Relaxed structures: Ru(0001) on In2O3(0001) (corundum structure)

The metal film is strained to fit the substrate, and the learned potential PET-MAD placed it. DFT then relaxed the substrate's upper half and the film's two nearest planes, with the rest of the film rigid.

The substrate's slab alone (24 In and 36 O atoms), relaxed in r2SCAN+rVV10:
60
Lattice="8.2459 4.7608 0 0 9.5216 0 0 0 27.6159" pbc="T T F"
In 2.747 1.589 5.5
In 5.496 6.35 5.5
In 8.244 11.11 5.5
O 0.769 1.693 5.641
O 3.828 3.248 5.644
O 0.897 4.583 5.643
O 6.395 4.583 5.643
O 3.518 6.454 5.641
O 1.079 8.009 5.644
O 6.577 8.009 5.644
O 3.646 9.344 5.643
O 6.266 11.215 5.641
In -0.001 0.001 6.588
In 2.748 4.762 6.588
In 5.497 9.523 6.588
In 0 3.174 7.047
In 5.497 3.174 7.047
In 2.749 7.935 7.047
O 1.918 3.316 8.079
O 4.413 4.763 8.082
O 1.915 6.201 8.082
O 7.412 6.201 8.082
O 4.667 8.077 8.079
O 1.664 9.524 8.082
O 7.161 9.524 8.082
O 4.664 10.962 8.082
O 7.415 12.838 8.079
In 2.749 1.587 8.978
In 0 6.348 8.978
In 5.497 6.348 8.978
In -0.001 -0.001 9.599
In 2.748 4.76 9.599
In 5.497 9.521 9.599
O 1.077 1.575 10.532
O 3.573 3.038 10.533
O 0.844 4.904 10.532
O 6.341 4.904 10.532
O 3.825 6.336 10.532
O 0.824 7.799 10.533
O 6.322 7.799 10.533
O 3.593 9.665 10.532
O 6.574 11.097 10.532
In 2.747 7.932 11.558
In 8.244 7.932 11.558
In 5.496 12.693 11.558
In 5.495 6.345 12.024
In 2.747 11.106 12.024
In 8.244 11.106 12.024
O 1.664 3.098 12.954
O 4.726 4.651 12.953
O 1.85 6.526 12.953
O 7.347 6.526 12.953
O 4.413 7.858 12.954
O 1.977 9.412 12.953
O 7.474 9.412 12.953
O 4.599 11.287 12.953
O 7.161 12.619 12.954
In 2.746 4.758 13.069
In 5.495 9.519 13.069
In 8.244 14.28 13.069

The strained film alone (52 Ru atoms), relaxed in r2SCAN+rVV10:
52
Lattice="8.2459 4.7608 0 0 9.5216 0 0 0 27.6159" pbc="T T F"
Ru 1.625 2.521 15.339
Ru 6.065 3.62 15.339
Ru 3.527 4.352 15.339
Ru 0.99 5.085 15.339
Ru 7.968 5.451 15.339
Ru 5.43 6.184 15.339
Ru 2.893 6.916 15.339
Ru 0.356 7.648 15.339
Ru 7.333 8.015 15.339
Ru 4.796 8.747 15.339
Ru 2.259 9.479 15.339
Ru 6.699 10.578 15.339
Ru 4.162 11.31 15.339
Ru 0.145 2.155 17.421
Ru 4.585 3.254 17.421
Ru 2.048 3.986 17.421
Ru 6.488 5.085 17.421
Ru 3.951 5.817 17.421
Ru 1.413 6.55 17.421
Ru 5.853 7.648 17.421
Ru 3.316 8.381 17.421
Ru 0.779 9.113 17.421
Ru 7.756 9.479 17.421
Ru 5.219 10.212 17.421
Ru 2.682 10.944 17.421
Ru 7.122 12.043 17.421
Ru 1.626 2.522 19.573
Ru 6.066 3.62 19.573
Ru 3.529 4.353 19.573
Ru 0.991 5.085 19.573
Ru 7.969 5.452 19.573
Ru 5.431 6.184 19.573
Ru 2.894 6.916 19.573
Ru 0.357 7.649 19.573
Ru 7.334 8.015 19.573
Ru 4.797 8.747 19.573
Ru 2.26 9.48 19.573
Ru 6.7 10.579 19.573
Ru 4.163 11.311 19.573
Ru 0.146 2.156 21.701
Ru 4.586 3.254 21.701
Ru 2.049 3.987 21.701
Ru 6.489 5.085 21.701
Ru 3.951 5.818 21.701
Ru 1.414 6.55 21.701
Ru 5.854 7.649 21.701
Ru 3.317 8.381 21.701
Ru 0.78 9.114 21.701
Ru 7.757 9.48 21.701
Ru 5.22 10.212 21.701
Ru 2.683 10.945 21.701
Ru 7.123 12.043 21.701
